Relaxed structures: monolayer MoSi2N4 on Hf(10-10)

The learned potential PET-MAD placed the sheet on the contact. DFT then relaxed the sheet and the contact's outer planes.

The sheet on a slab of the contact (Hf56Mo16N64Si32), relaxed in r2SCAN+rVV10:
168
Lattice="0 5.0044 0 -23.1143 0 0 0 0 32.4038" pbc="T T F"
Hf -19.812 2.502 6.979
Hf -16.51 2.502 6.979
Hf -13.208 2.502 6.979
Hf -9.906 2.502 6.979
Hf -6.604 2.502 6.979
Hf -3.302 2.502 6.979
Hf 0 2.502 6.979
Hf -21.463 0 7.79
Hf -18.161 0 7.79
Hf -14.859 0 7.79
Hf -11.557 0 7.79
Hf -8.255 0 7.79
Hf -4.953 0 7.79
Hf -1.651 0 7.79
Hf -21.463 2.502 9.613
Hf -18.161 2.502 9.613
Hf -14.859 2.502 9.613
Hf -11.557 2.502 9.613
Hf -8.255 2.502 9.613
Hf -4.953 2.502 9.613
Hf -1.651 2.502 9.613
Hf -19.812 0 10.454
Hf -16.51 0 10.454
Hf -13.208 0 10.454
Hf -9.906 0 10.454
Hf -6.604 0 10.454
Hf -3.302 0 10.454
Hf 0 0 10.454
Hf -19.812 2.502 12.344
Hf -16.51 2.502 12.344
Hf -13.208 2.502 12.344
Hf -9.906 2.502 12.344
Hf -6.604 2.502 12.344
Hf -3.302 2.502 12.344
Hf 0 2.502 12.344
Hf -21.463 0 13.162
Hf -18.161 0 13.162
Hf -14.859 0 13.162
Hf -11.557 0 13.162
Hf -8.255 0 13.162
Hf -4.953 0 13.162
Hf -1.651 0 13.162
Hf -21.342 2.518 15.011
Hf -11.679 2.517 15.014
Hf -8.36 2.508 15.022
Hf -4.953 2.496 14.97
Hf -1.546 2.507 15.024
Hf -18.122 2.517 15.095
Hf -14.899 2.517 15.088
Hf -22.997 0.009 15.826
Hf -19.653 0.031 15.849
Hf -16.515 0.04 15.827
Hf -13.359 0.029 15.849
Hf -10.032 0.009 15.829
Hf -6.923 0 15.905
Hf -2.982 0.001 15.903
N -19.511 0.023 18.214
N -16.511 0.024 18.188
N -13.521 0.023 18.216
N -22.423 0.022 18.285
N -10.608 0.021 18.29
N -20.94 2.534 18.343
N -12.091 2.535 18.347
N -17.997 2.564 18.279
N -15.032 2.56 18.28
N -7.744 0.019 18.398
N -2.175 0.019 18.396
N -9.205 2.53 18.448
N -0.714 2.531 18.444
N -4.96 0.012 18.473
N -6.363 2.517 18.521
N -3.557 2.517 18.52
Si -17.999 0.872 18.674
Si -15.029 0.872 18.684
Si -16.514 3.356 18.748
Si -20.947 0.869 18.806
Si -12.084 0.87 18.808
Si -19.462 3.351 18.783
Si -13.569 3.351 18.785
Si -9.201 0.872 18.915
Si -0.718 0.872 18.91
Si -22.37 3.354 18.873
Si -10.662 3.354 18.878
Si -6.36 0.872 19.034
Si -3.559 0.872 19.032
Si -7.794 3.357 18.979
Si -4.96 3.361 19.037
Si -2.125 3.357 18.976
N -17.985 0.843 20.425
N -15.045 0.843 20.431
N -20.905 0.845 20.523
N -12.128 0.845 20.526
N -19.442 3.375 20.5
N -16.515 3.372 20.464
N -13.59 3.375 20.503
N -9.241 0.853 20.631
N -0.678 0.853 20.627
N -22.341 3.383 20.591
N -10.691 3.383 20.596
N -6.384 0.862 20.735
N -3.535 0.862 20.733
N -7.813 3.388 20.695
N -4.96 3.384 20.749
N -2.105 3.388 20.692
Mo -19.413 1.69 21.724
Mo -16.516 1.685 21.68
Mo -13.618 1.69 21.728
Mo -17.966 4.194 21.709
Mo -15.066 4.194 21.712
Mo -22.308 1.7 21.824
Mo -10.724 1.7 21.828
Mo -20.861 4.197 21.787
Mo -12.171 4.197 21.791
Mo -7.843 1.709 21.932
Mo -2.075 1.709 21.929
Mo -9.284 4.206 21.893
Mo -0.634 4.206 21.889
Mo -4.959 1.712 21.983
Mo -6.401 4.211 21.977
Mo -3.517 4.211 21.975
N -17.953 0.857 22.939
N -15.08 0.858 22.942
N -16.517 3.35 22.937
N -20.832 0.864 23.016
N -12.2 0.864 23.02
N -19.391 3.354 22.978
N -13.641 3.354 22.982
N -9.314 0.873 23.126
N -0.604 0.873 23.122
N -22.275 3.364 23.074
N -10.758 3.364 23.078
N -6.415 0.88 23.208
N -3.502 0.88 23.207
N -7.867 3.374 23.178
N -4.958 3.379 23.223
N -2.05 3.374 23.175
Si -17.951 0.85 24.678
Si -15.082 0.851 24.68
Si -16.517 3.349 24.673
Si -19.387 3.354 24.713
Si -13.646 3.354 24.717
Si -20.825 0.859 24.753
Si -12.207 0.859 24.757
Si -22.267 3.365 24.809
Si -10.765 3.366 24.813
Si -9.319 0.872 24.861
Si -6.415 0.881 24.94
Si -3.502 0.881 24.939
Si -0.598 0.871 24.858
Si -7.87 3.378 24.911
Si -2.048 3.378 24.908
Si -4.959 3.384 24.954
N -19.378 0.016 25.207
N -16.517 0.009 25.169
N -13.655 0.016 25.211
N -17.946 2.512 25.186
N -15.087 2.512 25.188
N -22.254 0.03 25.3
N -10.778 0.031 25.304
N -20.814 2.523 25.256
N -12.219 2.524 25.26
N -7.879 0.046 25.4
N -2.038 0.046 25.397
N -4.958 0.054 25.44
N -9.331 2.54 25.36
N -0.586 2.539 25.357
N -6.42 2.554 25.433
N -3.497 2.554 25.432

The sheet on a slab of the contact (Hf70Mo16N64Si32), relaxed in r2SCAN+rVV10:
182
Lattice="0 5.0044 0 -23.1143 0 0 0 0 35.1477" pbc="T T F"
Hf -21.463 2.502 6.999
Hf -18.161 2.502 6.999
Hf -14.859 2.502 6.999
Hf -11.557 2.502 6.999
Hf -8.255 2.502 6.999
Hf -4.953 2.502 6.999
Hf -1.651 2.502 6.999
Hf -19.812 0 7.811
Hf -16.51 0 7.811
Hf -13.208 0 7.811
Hf -9.906 0 7.811
Hf -6.604 0 7.811
Hf -3.302 0 7.811
Hf 0 0 7.811
Hf -19.812 2.502 9.632
Hf -16.51 2.502 9.632
Hf -13.208 2.502 9.632
Hf -9.906 2.502 9.632
Hf -6.604 2.502 9.632
Hf -3.302 2.502 9.632
Hf 0 2.502 9.632
Hf -21.463 0 10.47
Hf -18.161 0 10.47
Hf -14.859 0 10.47
Hf -11.557 0 10.47
Hf -8.255 0 10.47
Hf -4.953 0 10.47
Hf -1.651 0 10.47
Hf -21.463 2.502 12.354
Hf -18.161 2.502 12.354
Hf -14.859 2.502 12.354
Hf -11.557 2.502 12.354
Hf -8.255 2.502 12.354
Hf -4.953 2.502 12.354
Hf -1.651 2.502 12.354
Hf -19.812 0 13.204
Hf -16.51 0 13.204
Hf -13.208 0 13.204
Hf -9.906 0 13.204
Hf -6.604 0 13.204
Hf -3.302 0 13.204
Hf 0 0 13.204
Hf -19.812 2.502 15.092
Hf -16.51 2.502 15.092
Hf -13.208 2.502 15.092
Hf -9.906 2.502 15.092
Hf -6.604 2.502 15.092
Hf -3.302 2.502 15.092
Hf 0 2.502 15.092
Hf -21.463 0 15.909
Hf -18.161 0 15.909
Hf -14.859 0 15.909
Hf -11.557 0 15.909
Hf -8.255 0 15.909
Hf -4.953 0 15.909
Hf -1.651 0 15.909
Hf -21.351 2.516 17.745
Hf -4.955 2.495 17.714
Hf -18.119 2.516 17.836
Hf -14.898 2.518 17.805
Hf -11.667 2.516 17.754
Hf -8.357 2.506 17.767
Hf -1.551 2.504 17.769
Hf -23.01 0.005 18.568
Hf -19.642 0.032 18.595
Hf -16.528 0.041 18.567
Hf -13.335 0.026 18.588
Hf -10.033 0.008 18.573
Hf -6.909 -0.001 18.644
Hf -2.999 5.003 18.64
N -16.495 0.025 20.937
N -22.42 0.024 21.034
N -19.512 0.023 20.965
N -13.526 0.026 20.965
N -10.609 0.023 21.04
N -17.994 2.57 21.032
N -15.028 2.552 21.035
N -7.743 0.021 21.148
N -2.172 0.021 21.147
N -20.937 2.533 21.094
N -12.09 2.536 21.099
N -4.958 0.015 21.221
N -9.203 2.532 21.198
N -0.712 2.533 21.193
N -6.361 2.519 21.271
N -3.554 2.519 21.27
Si -17.994 0.874 21.406
Si -15.026 0.872 21.461
Si -19.46 3.352 21.535
Si -16.509 3.357 21.499
Si -13.568 3.35 21.537
Si -20.944 0.87 21.559
Si -12.085 0.871 21.559
Si -22.367 3.355 21.622
Si -10.66 3.356 21.627
Si -9.199 0.874 21.665
Si -0.715 0.874 21.66
Si -7.792 3.359 21.729
Si -2.122 3.359 21.725
Si -6.359 0.874 21.782
Si -3.556 0.874 21.78
Si -4.957 3.364 21.786
N -17.98 0.844 23.168
N -15.041 0.843 23.195
N -16.509 3.373 23.217
N -20.902 0.846 23.275
N -12.127 0.847 23.278
N -22.338 3.384 23.341
N -19.44 3.376 23.252
N -13.588 3.377 23.256
N -10.689 3.385 23.346
N -9.239 0.854 23.381
N -0.674 0.854 23.377
N -7.811 3.389 23.445
N -2.103 3.389 23.442
N -6.382 0.864 23.483
N -3.532 0.864 23.482
N -4.957 3.386 23.498
Mo -16.515 1.686 24.433
Mo -19.41 1.69 24.472
Mo -13.614 1.692 24.484
Mo -20.859 4.197 24.538
Mo -17.963 4.196 24.458
Mo -15.063 4.194 24.468
Mo -12.168 4.198 24.543
Mo -22.305 1.701 24.574
Mo -10.722 1.701 24.578
Mo -9.281 4.208 24.643
Mo -0.632 4.207 24.638
Mo -7.84 1.711 24.682
Mo -4.956 1.713 24.732
Mo -2.073 1.711 24.678
Mo -6.398 4.213 24.726
Mo -3.514 4.212 24.724
N -17.951 0.858 25.689
N -15.078 0.859 25.697
N -19.388 3.355 25.727
N -16.515 3.351 25.69
N -13.637 3.356 25.736
N -20.829 0.865 25.766
N -12.196 0.866 25.773
N -22.272 3.365 25.824
N -10.754 3.365 25.829
N -9.311 0.874 25.875
N -0.601 0.874 25.871
N -7.864 3.375 25.927
N -2.048 3.375 25.924
N -6.412 0.882 25.957
N -3.5 0.882 25.956
N -4.956 3.38 25.972
Si -17.949 0.852 27.429
Si -15.079 0.853 27.435
Si -16.514 3.351 27.426
Si -20.823 0.86 27.503
Si -12.204 0.861 27.51
Si -19.384 3.355 27.463
Si -13.643 3.356 27.472
Si -9.316 0.873 27.611
Si -0.596 0.872 27.607
Si -22.264 3.367 27.559
Si -10.762 3.367 27.564
Si -6.412 0.883 27.689
Si -3.499 0.883 27.687
Si -7.866 3.379 27.66
Si -4.955 3.385 27.703
Si -2.045 3.379 27.657
N -16.515 0.011 27.922
N -17.944 2.513 27.937
N -15.085 2.514 27.942
N -22.252 0.031 28.05
N -19.375 0.017 27.957
N -13.652 0.018 27.965
N -20.811 2.525 28.006
N -12.215 2.526 28.013
N -10.774 0.032 28.056
N -7.875 0.048 28.149
N -2.036 0.047 28.146
N -9.328 2.541 28.11
N -0.584 2.541 28.106
N -4.955 0.056 28.189
N -6.417 2.555 28.183
N -3.494 2.555 28.181
